Relaxed structures from a DFT study of Cr(CO)6 adsorbed on α-cristobalite SiO2(101) with 2.4 OSiMe3 and 2.4 OH per nm²

They can include metastable forms and reference structures, such as a clean host or a free molecule. Learned potentials proposed many of the starting structures, and made any amorphous part.

A slab (C18CrH48O70Si36), relaxed in r2SCAN+rVV10 with the first 40 atoms held:
173
Lattice="12.8567 0 0 -2.0524 12.6918 0 0 0 33" pbc="T T F"
H 7.08 2.814 5
H 3.353 5.987 5
H -0.375 9.16 5
H 8.755 12.333 5
H 1.73 0.184 5.474
H 10.859 3.357 5.474
H 7.132 6.53 5.474
H 3.405 9.703 5.474
O 5.86 1.102 6.332
O 2.133 4.275 6.332
O 11.262 7.448 6.332
O 7.535 10.621 6.332
Si 6.589 2.542 6.355
Si 2.862 5.715 6.355
Si -0.866 8.888 6.355
Si 8.264 12.061 6.355
Si 2.254 0.294 6.843
O 9.267 0.518 6.773
Si 11.383 3.467 6.843
O 5.539 3.691 6.773
Si 7.656 6.64 6.843
O 1.812 6.864 6.773
Si 3.929 9.813 6.843
O 10.941 10.037 6.773
O 0 2.816 6.898
O 9.129 5.989 6.898
O 5.402 9.162 6.898
O 1.675 12.335 6.898
Si 5.232 0.017 7.345
O 2.383 1.84 7.29
Si 1.505 3.19 7.345
O 11.512 5.013 7.29
Si 10.634 6.363 7.345
O 7.785 8.186 7.29
Si 6.907 9.536 7.345
O 4.058 11.358 7.29
O 7.806 2.577 7.414
O 4.078 5.75 7.414
O 0.351 8.923 7.414
O 9.48 12.096 7.414
Si 9.104 1.723 7.833
Si 5.377 4.892 7.847
Si 1.649 8.069 7.84
O 10.411 2.671 7.866
O 6.681 5.845 7.866
O 2.957 9.016 7.866
Si 10.777 11.234 7.855
O -0.774 12.189 7.866
O 5.276 0.625 8.84
O 1.526 3.798 8.849
O 10.686 7.001 8.827
O 6.929 10.153 8.847
O 8.879 1.124 9.306
O 5.185 4.298 9.336
O 1.429 7.484 9.324
O 10.581 10.642 9.346
O 9.564 5.089 10.198
Si 4.81 0.209 10.327
O 0.459 1.903 10.307
Si 10.222 6.564 10.308
O 5.816 8.259 10.258
Si 6.475 9.734 10.34
O 2.072 11.437 10.266
Si 1.1 3.386 10.354
O 11.079 0.57 10.669
O 3.604 6.922 10.713
Si 9.589 1.178 10.75
O 7.357 3.764 10.773
Si 5.852 4.343 10.808
Si 2.115 7.536 10.783
O -0.137 10.086 10.814
Si -1.641 10.673 10.837
O 3.716 1.271 10.852
O -0.003 4.414 10.94
O 9.111 7.599 10.854
O 5.38 10.767 10.931
O 6.072 0.257 11.33
Si 12.535 0.888 11.3
O 9.695 2.694 11.309
O 2.374 3.455 11.344
Si 8.867 4.08 11.258
O 11.48 6.602 11.314
Si 5.082 7.242 11.281
Si 1.363 10.428 11.321
O 5.918 5.863 11.372
O 2.207 9.046 11.361
O 7.728 9.765 11.354
O -1.559 12.19 11.404
O 8.694 0.288 11.74
Si 3.614 2.542 11.844
O 4.963 3.434 11.796
O 1.228 6.633 11.771
O 10.305 9.767 11.816
Si -0.118 5.743 11.857
Si 8.967 8.86 11.863
Si 5.292 12.099 11.852
O 12.435 1.487 12.805
O 8.944 4.692 12.758
O 5.05 7.843 12.79
O 1.401 11.035 12.825
H 12.064 2.366 12.922
H 8.473 5.51 12.941
H 4.648 8.706 12.927
H 0.939 11.862 12.996
O 3.377 2.004 13.339
O 8.7 8.3 13.34
O -0.322 5.351 13.402
O 5.133 11.73 13.408
H 7.642 2.188 13.61
H -0.04 8.434 13.571
H 11.104 8.126 13.863
H 5.969 1.762 13.971
H 9.896 0.512 14.219
H 3.777 4.977 14.215
H 6.692 6.066 14.184
H 6.392 9.892 14.237
C -0.758 8.042 14.297
C 6.989 1.732 14.359
H 0.884 3.544 14.397
H 5.177 4.029 14.718
H 2.138 6.783 14.729
Si 5.486 12.682 14.74
Si -0.286 6.306 14.775
Si 7.993 8.076 14.823
Si 3.151 2.653 14.856
C 4.128 4.236 14.939
C 9.378 0.028 15.05
H 0.824 1.903 15.035
H 8.19 5.568 15.01
C 7.4 6.318 14.979
C 1.329 2.867 15.128
C 6.552 9.221 15.08
O -0.998 11.683 15.095
H -0.715 8.699 15.169
H 5.63 8.658 15.234
H 7.761 11.73 15.187
H 7.035 2.364 15.25
C 1.433 6.412 15.478
H 10.405 5.403 15.55
H 3.434 0.421 15.87
H 4.076 4.694 15.93
H 1.808 5.464 15.858
H 6.845 6.237 15.92
H 9.694 9.45 15.941
H 3.498 11.784 15.877
H 9.587 0.609 15.953
C 11.415 5.46 15.961
H 6.725 9.834 15.966
C 3.787 1.429 16.102
H 4.874 1.398 16.145
H 1.127 3.263 16.126
H 11.759 4.436 16.126
H 10.091 7.742 16.132
C 9.272 8.457 16.118
C -1.064 11.602 16.232
C 4.54 11.944 16.161
H 1.428 7.127 16.307
H 4.952 10.98 16.458
H 11.371 5.959 16.93
H 4.552 12.596 17.037
H 3.422 1.69 17.099
H 8.806 8.461 17.107
O 8.648 11.304 17.995
C 9.789 11.365 18.025
O -0.838 8.468 18.06
C -0.996 9.6 18.064
Cr -1.179 11.484 18.129
C 0.753 0.679 18.248
C 0.707 11.585 18.303
O 0.681 1.815 18.35
O 1.839 11.618 18.447
C -1.32 11.383 20.012
O -1.41 11.322 21.149

A slab (C18CrH48O70Si36), relaxed in r2SCAN+rVV10 with the first 40 atoms held:
173
Lattice="12.8567 0 0 -2.0524 12.6918 0 0 0 33" pbc="T T F"
H 7.08 2.814 5
H 3.353 5.987 5
H -0.375 9.16 5
H 8.755 12.333 5
H 1.73 0.184 5.474
H 10.859 3.357 5.474
H 7.132 6.53 5.474
H 3.405 9.703 5.474
O 5.86 1.102 6.332
O 2.133 4.275 6.332
O 11.262 7.448 6.332
O 7.535 10.621 6.332
Si 6.589 2.542 6.355
Si 2.862 5.715 6.355
Si -0.866 8.888 6.355
Si 8.264 12.061 6.355
Si 2.254 0.294 6.843
O 9.267 0.518 6.773
Si 11.383 3.467 6.843
O 5.539 3.691 6.773
Si 7.656 6.64 6.843
O 1.812 6.864 6.773
Si 3.929 9.813 6.843
O 10.941 10.037 6.773
O 0 2.816 6.898
O 9.129 5.989 6.898
O 5.402 9.162 6.898
O 1.675 12.335 6.898
Si 5.232 0.017 7.345
O 2.383 1.84 7.29
Si 1.505 3.19 7.345
O 11.512 5.013 7.29
Si 10.634 6.363 7.345
O 7.785 8.186 7.29
Si 6.907 9.536 7.345
O 4.058 11.358 7.29
O 7.806 2.577 7.414
O 4.078 5.75 7.414
O 0.351 8.923 7.414
O 9.48 12.096 7.414
Si 9.104 1.72 7.838
Si 5.379 4.894 7.841
Si 1.647 8.067 7.835
O 10.41 2.671 7.866
O 6.682 5.848 7.865
O 2.955 9.015 7.866
Si 10.779 11.234 7.856
O -0.775 12.193 7.865
O 5.261 0.647 8.835
O 10.667 7.016 8.822
O 6.957 10.162 8.84
O 1.494 3.785 8.861
O 8.895 1.11 9.314
O 5.201 4.292 9.324
O 1.424 7.453 9.305
O 10.612 10.637 9.35
O 9.733 5.019 10.212
O 5.922 8.195 10.197
O 2.147 11.4 10.221
Si 4.867 0.177 10.33
Si 10.308 6.528 10.316
Si 6.548 9.679 10.327
O 0.549 1.866 10.383
Si 1.167 3.36 10.391
O 11.133 0.568 10.634
O 3.678 6.894 10.569
O 7.448 3.799 10.664
Si 2.189 7.491 10.722
Si 9.625 1.125 10.751
Si 5.929 4.324 10.765
O -0.074 10.088 10.8
Si -1.595 10.635 10.835
O 3.781 1.183 10.974
O 9.173 7.478 10.961
O 5.437 10.668 10.957
O 0.084 4.35 11.083
Si 8.94 4.046 11.239
O 11.63 6.615 11.23
Si 5.13 7.208 11.206
O 6.179 0.209 11.265
Si 12.57 0.849 11.326
O 9.703 2.628 11.348
O 2.509 3.444 11.283
O 2.283 9.003 11.288
O 7.816 9.698 11.318
Si 1.446 10.386 11.276
O 5.952 5.828 11.371
O -1.555 12.136 11.451
O 8.779 0.18 11.739
O 5.103 3.356 11.745
O 1.367 6.575 11.753
O 10.384 9.677 11.791
Si 5.354 12.023 11.841
Si 3.716 2.535 11.86
Si -0.023 5.76 11.881
Si 9.028 8.8 11.895
O 8.964 4.66 12.737
O 5.017 7.85 12.691
O 12.418 1.429 12.84
H 4.643 8.734 12.772
O 1.553 10.959 12.784
H 12.014 2.298 12.937
H 8.563 5.521 12.884
H 1.029 11.724 13.041
H -0.079 8.631 13.33
O 3.487 2.164 13.405
O 8.734 8.322 13.396
O 5.12 11.644 13.383
O -0.29 5.551 13.452
H 7.618 1.927 13.592
H 5.862 1.837 13.73
H 3.96 5.228 13.858
H 11.13 8.345 13.886
H 6.899 5.94 14.168
C -0.681 8.302 14.181
O 9.112 11.16 14.171
C 6.794 1.645 14.256
H 1.112 4.026 14.312
H 5.358 4.316 14.43
H 2.287 7.063 14.415
H 6.409 9.893 14.449
O -0.114 12.592 14.388
C 4.324 4.579 14.659
Si -0.128 6.614 14.735
Si 3.32 3.023 14.821
Si 4.961 12.56 14.767
H 0.972 2.38 14.881
Si 8.017 8.034 14.866
H 5.583 8.412 14.93
C 1.504 3.317 15.04
H 8.416 5.548 15.009
C 7.568 6.233 14.982
H -0.518 9.029 14.981
H 9.386 0.269 15.122
H 6.849 2.315 15.117
C 6.463 9.028 15.11
C 9.644 11.592 15.084
H 2.63 11.842 15.164
C -0.924 12.604 15.195
C 1.649 6.796 15.261
H 4.324 5.166 15.581
O 11.177 2.304 15.671
H 2.06 5.903 15.729
C 3.572 11.765 15.709
C 6.542 12.542 15.745
H 10.66 5.774 15.808
H 3.8 10.701 15.821
H 7.004 6.09 15.908
C 11.736 1.352 15.964
H 1.262 3.682 16.04
H 1.71 7.612 15.987
H 10.238 8.213 16.022
C 11.703 5.895 16.108
H 6.418 9.385 16.142
H 6.849 11.556 16.089
C 9.201 8.455 16.243
H 3.459 1.051 16.343
H 5.007 1.884 16.262
C 3.929 2.032 16.274
H -0.776 4.907 16.379
H 9.146 9.512 16.504
Cr 10.581 12.455 16.489
H 8.485 0.499 16.619
H 3.438 12.189 16.705
H 11.73 6.524 17.001
H 8.914 7.891 17.136
C -1.39 10.902 17.112
H 3.678 2.579 17.188
O -0.831 9.99 17.516
C 0.733 0.822 17.733
C 9.221 12.081 17.76
O 1.296 1.491 18.469
O 8.428 11.82 18.54

A slab (C18CrH48O70Si36), relaxed in r2SCAN+rVV10 with the first 40 atoms held:
173
Lattice="12.8567 0 0 -2.0524 12.6918 0 0 0 33" pbc="T T F"
H 7.08 2.814 5
H 3.353 5.987 5
H -0.375 9.16 5
H 8.755 12.333 5
H 1.73 0.184 5.474
H 10.859 3.357 5.474
H 7.132 6.53 5.474
H 3.405 9.703 5.474
O 5.86 1.102 6.332
O 2.133 4.275 6.332
O 11.262 7.448 6.332
O 7.535 10.621 6.332
Si 6.589 2.542 6.355
Si 2.862 5.715 6.355
Si -0.866 8.888 6.355
Si 8.264 12.061 6.355
Si 2.254 0.294 6.843
O 9.267 0.518 6.773
Si 11.383 3.467 6.843
O 5.539 3.691 6.773
Si 7.656 6.64 6.843
O 1.812 6.864 6.773
Si 3.929 9.813 6.843
O 10.941 10.037 6.773
O 0 2.816 6.898
O 9.129 5.989 6.898
O 5.402 9.162 6.898
O 1.675 12.335 6.898
Si 5.232 0.017 7.345
O 2.383 1.84 7.29
Si 1.505 3.19 7.345
O 11.512 5.013 7.29
Si 10.634 6.363 7.345
O 7.785 8.186 7.29
Si 6.907 9.536 7.345
O 4.058 11.358 7.29
O 7.806 2.577 7.414
O 4.078 5.75 7.414
O 0.351 8.923 7.414
O 9.48 12.096 7.414
Si 9.104 1.723 7.835
Si 5.376 4.891 7.847
Si 1.649 8.069 7.837
O 10.411 2.671 7.866
O 6.682 5.844 7.866
O 2.958 9.015 7.865
Si 10.778 11.235 7.855
O -0.774 12.19 7.865
O 5.283 0.634 8.837
O 10.678 6.997 8.83
O 6.943 10.145 8.848
O 1.51 3.795 8.855
O 8.883 1.127 9.312
O 5.174 4.292 9.332
O 1.426 7.486 9.32
O 10.586 10.641 9.345
O 9.625 5.05 10.215
O 5.89 8.203 10.249
O 2.109 11.399 10.218
Si 4.833 0.176 10.316
O 0.489 1.88 10.32
Si 10.256 6.537 10.316
Si 6.513 9.691 10.338
Si 1.123 3.365 10.367
O 11.09 0.58 10.668
O 7.376 3.765 10.71
O 3.636 6.936 10.655
Si 9.589 1.155 10.758
Si 5.863 4.314 10.794
Si 2.141 7.526 10.763
O -0.115 10.092 10.792
Si -1.625 10.663 10.831
O 3.729 1.206 10.882
O 9.138 7.545 10.9
O 5.391 10.695 10.93
O 0.026 4.367 11.012
O 6.101 0.204 11.313
Si 12.545 0.878 11.311
O 2.427 3.428 11.318
Si 8.869 4.063 11.256
O 11.538 6.589 11.289
Si 5.105 7.216 11.266
O 7.769 9.736 11.348
Si 1.388 10.421 11.294
O 9.663 2.66 11.358
O 5.906 5.821 11.391
O 2.209 9.028 11.368
O -1.563 12.173 11.416
O 8.715 0.216 11.724
O 1.289 6.589 11.75
Si 3.643 2.502 11.845
O 5.011 3.363 11.777
O 10.342 9.733 11.805
Si 5.309 12.033 11.839
Si -0.076 5.737 11.873
Si 9.001 8.833 11.877
O 8.887 4.695 12.748
O 12.447 1.474 12.817
O 5.043 7.827 12.768
O 1.44 11.066 12.782
H 12.032 2.332 12.945
H 8.489 5.562 12.876
H 4.647 8.694 12.896
H 1.094 11.955 12.911
O 3.393 1.987 13.345
O -0.283 5.45 13.443
O 8.739 8.305 13.365
H 0.054 8.562 13.354
O 5.144 11.652 13.393
H 7.77 2.117 13.622
H 6.089 1.672 13.93
H 11.25 8.255 13.856
H 9.982 0.36 14.161
H 4.005 4.905 14.231
C -0.568 8.213 14.182
C 7.099 1.646 14.345
H 2.39 6.836 14.335
H 6.339 9.744 14.342
H 0.998 3.661 14.443
H 7.009 5.955 14.506
Si -0.037 6.513 14.714
Si 5.565 12.585 14.717
H 5.337 3.876 14.756
Si 3.223 2.628 14.875
Si 8.145 8.115 14.902
H 7.773 11.465 14.915
C 7.415 12.495 14.946
C 4.299 4.148 14.962
H -0.441 8.932 14.996
H 0.856 2.031 15.1
H 8.648 5.646 15.108
C 6.55 9.042 15.148
H 7.103 2.27 15.242
C 1.42 2.964 15.17
C 7.786 6.308 15.192
C 1.758 6.59 15.191
H 5.707 8.352 15.213
O 10.013 3.049 15.325
H 2.117 5.657 15.623
H 9.684 9.797 15.847
H 9.775 0.223 15.905
H 3.3 0.383 15.901
H 10.756 5.802 15.871
H 1.895 7.377 15.938
H 3.591 11.703 15.892
H 4.866 1.191 16.044
H 4.266 4.611 15.951
C 3.789 1.343 16.088
C 11.816 5.84 16.127
H 10.322 8.175 16.124
C 9.41 8.769 16.1
H 6.604 9.606 16.081
H 1.269 3.378 16.171
H 7.376 6.205 16.201
C 4.629 11.897 16.17
C 9.719 3.081 16.427
H -0.71 4.824 16.357
H 5.058 10.961 16.525
H -0.928 6.448 17.027
H 4.622 12.599 17.008
H 3.54 1.65 17.107
H 8.988 8.773 17.108
O 6.317 3.175 17.685
C 7.44 3.151 17.901
Cr 9.294 3.134 18.286
C 9.278 5.028 18.296
C 9.268 1.244 18.413
O 9.241 6.168 18.361
O 9.245 0.109 18.545
C 11.156 3.142 18.639
O 12.28 3.15 18.841
C 8.927 3.188 20.139
O 8.707 3.221 21.26

A slab (C18CrH48O70Si36), relaxed in r2SCAN+rVV10 with the first 40 atoms held:
173
Lattice="12.8567 0 0 -2.0524 12.6918 0 0 0 33" pbc="T T F"
H 7.08 2.814 5
H 3.353 5.987 5
H -0.375 9.16 5
H 8.755 12.333 5
H 1.73 0.184 5.474
H 10.859 3.357 5.474
H 7.132 6.53 5.474
H 3.405 9.703 5.474
O 5.86 1.102 6.332
O 2.133 4.275 6.332
O 11.262 7.448 6.332
O 7.535 10.621 6.332
Si 6.589 2.542 6.355
Si 2.862 5.715 6.355
Si -0.866 8.888 6.355
Si 8.264 12.061 6.355
Si 2.254 0.294 6.843
O 9.267 0.518 6.773
Si 11.383 3.467 6.843
O 5.539 3.691 6.773
Si 7.656 6.64 6.843
O 1.812 6.864 6.773
Si 3.929 9.813 6.843
O 10.941 10.037 6.773
O 0 2.816 6.898
O 9.129 5.989 6.898
O 5.402 9.162 6.898
O 1.675 12.335 6.898
Si 5.232 0.017 7.345
O 2.383 1.84 7.29
Si 1.505 3.19 7.345
O 11.512 5.013 7.29
Si 10.634 6.363 7.345
O 7.785 8.186 7.29
Si 6.907 9.536 7.345
O 4.058 11.358 7.29
O 7.806 2.577 7.414
O 4.078 5.75 7.414
O 0.351 8.923 7.414
O 9.48 12.096 7.414
Si 9.105 1.722 7.836
Si 5.376 4.892 7.845
Si 1.649 8.069 7.838
O 10.41 2.672 7.867
O 6.681 5.844 7.866
O 2.957 9.017 7.865
Si 10.777 11.234 7.854
O -0.774 12.189 7.866
O 5.268 0.626 8.841
O 1.519 3.806 8.85
O 10.668 7.004 8.828
O 6.96 10.145 8.844
O 8.893 1.115 9.312
O 5.169 4.295 9.328
O 1.431 7.487 9.322
O 10.582 10.635 9.343
O 9.564 5.097 10.217
O 5.83 8.246 10.248
O 2.049 11.429 10.242
Si 4.782 0.202 10.32
O 0.434 1.917 10.277
Si 10.222 6.573 10.318
Si 6.487 9.719 10.326
Si 1.092 3.394 10.357
O 11.065 0.567 10.735
O 7.352 3.753 10.729
O 3.614 6.928 10.701
Si 9.576 1.183 10.769
Si 5.848 4.332 10.793
Si 2.123 7.537 10.776
O -0.145 10.072 10.83
Si -1.644 10.675 10.834
O 5.381 10.777 10.85
O 3.694 1.259 10.86
O 9.118 7.607 10.886
O -0.001 4.416 10.97
O 6.041 0.24 11.333
Si 12.551 0.898 11.295
O 9.679 2.698 11.318
O 2.369 3.44 11.346
Si 8.847 4.083 11.258
O 11.495 6.616 11.301
Si 5.092 7.231 11.275
Si 1.359 10.424 11.316
O 5.921 5.848 11.365
O 2.215 9.05 11.355
O 7.712 9.759 11.372
O -1.541 12.2 11.375
O 8.653 0.3 11.753
O 4.968 3.414 11.78
O 1.243 6.631 11.762
O 10.287 9.8 11.825
Si 5.271 12.077 11.799
Si 3.611 2.535 11.853
Si -0.114 5.76 11.872
Si 8.964 8.869 11.891
O 12.528 1.488 12.802
O 8.87 4.684 12.758
O 5.066 7.831 12.783
O 1.423 11.051 12.811
H 8.399 5.503 12.935
H 4.613 8.666 12.937
H 12.072 2.316 12.99
H 0.915 11.845 13.002
O 5.103 11.591 13.332
O 3.409 2.012 13.356
O -0.32 5.434 13.43
O 8.704 8.345 13.38
H -0.034 8.529 13.444
H 7.612 11.31 13.509
H 8.938 12.506 13.579
H 5.977 1.704 13.928
H 7.733 1.897 13.888
H 11.149 8.191 13.883
C 8.383 11.747 14.138
H 4.02 4.951 14.238
C -0.681 8.157 14.244
H 6.282 9.699 14.339
H 1.025 3.754 14.356
H 6.872 5.991 14.38
H 2.282 6.853 14.385
H 9.129 10.988 14.39
C 6.899 1.503 14.476
O 10.745 2.823 14.658
Si -0.134 6.451 14.75
H 5.345 3.922 14.777
Si 5.083 12.387 14.769
Si 3.211 2.684 14.875
Si 8.093 8.083 14.906
H 0.851 2.124 14.996
C 4.305 4.191 14.969
H 8.483 5.594 15.03
C 1.412 3.054 15.096
C 7.645 6.288 15.098
H -0.592 8.86 15.076
C 1.658 6.583 15.241
C 6.543 9.081 15.196
H 6.874 2.054 15.419
H 5.703 8.409 15.383
C 7.873 12.375 15.392
C 10.932 2.017 15.459
H 2.935 11.463 15.452
O -1.333 12.145 15.472
O 6.576 12.324 15.545
H 2.054 5.666 15.674
H 10.678 5.564 15.837
C 3.936 11.488 15.886
C 10.568 12.596 15.926
H 3.204 0.464 15.954
H 4.257 4.652 15.959
H 1.762 7.376 15.987
H 9.73 9.585 16.038
H 4.278 10.458 15.998
H 1.218 3.456 16.093
C 11.723 5.698 16.123
H 7.201 6.162 16.091
H 10.24 7.903 16.144
H 6.659 9.731 16.065
H 4.763 1.26 16.219
C 3.689 1.422 16.151
C 9.374 8.56 16.165
H -0.737 4.712 16.376
Cr 11.08 0.639 16.72
H 3.876 11.94 16.876
H 11.757 6.311 17.027
H 3.343 1.762 17.132
H 8.929 8.496 17.162
C 9.557 1.357 17.564
C 12.224 1.622 17.85
C 8.844 11.842 17.872
O 8.629 1.798 18.072
O 0.086 2.235 18.504
O 8.657 10.938 18.55
